Relaxed surfaces of MgBaSi (P4/nmm)

Miller indices refer to the conventional cell with roughly a = 4.6 Å, c = 7.9 Å. A slab's termination, or an adsorbate's site, needn't be the most stable one. Unless it was free, the lattice is the bulk crystal's, which may come from another functional.

A (001) slab (4 Ba, 4 Mg and 4 Si atoms), relaxed in r2SCAN+rVV10:
12
Lattice="4.6352 0 0 0 4.6352 0 0 0 28.9299" pbc="T T F"
Ba 3.476 3.476 7.905
Si 1.159 1.159 8.988
Mg 3.476 1.159 10.564
Mg 1.159 3.476 10.564
Si 3.476 3.476 12.146
Ba 1.159 1.159 13.229
Ba 3.476 3.476 15.701
Si 1.159 1.159 16.784
Mg 3.476 1.159 18.366
Mg 1.159 3.476 18.366
Si 3.476 3.476 19.942
Ba 1.159 1.159 21.025

A (001) slab with Ba2 beyond the crystal's formula (4 Ba, 2 Mg and 2 Si atoms), relaxed in r2SCAN+rVV10:
8
Lattice="4.6352 0 0 0 4.6352 0 0 0 26.1095" pbc="T T F"
Ba 1.159 1.159 7.919
Ba 3.476 3.476 10.429
Si 1.159 1.159 11.445
Mg 3.476 1.159 13.055
Mg 1.159 3.476 13.055
Si 3.476 3.476 14.664
Ba 1.159 1.159 15.681
Ba 3.476 3.476 18.191
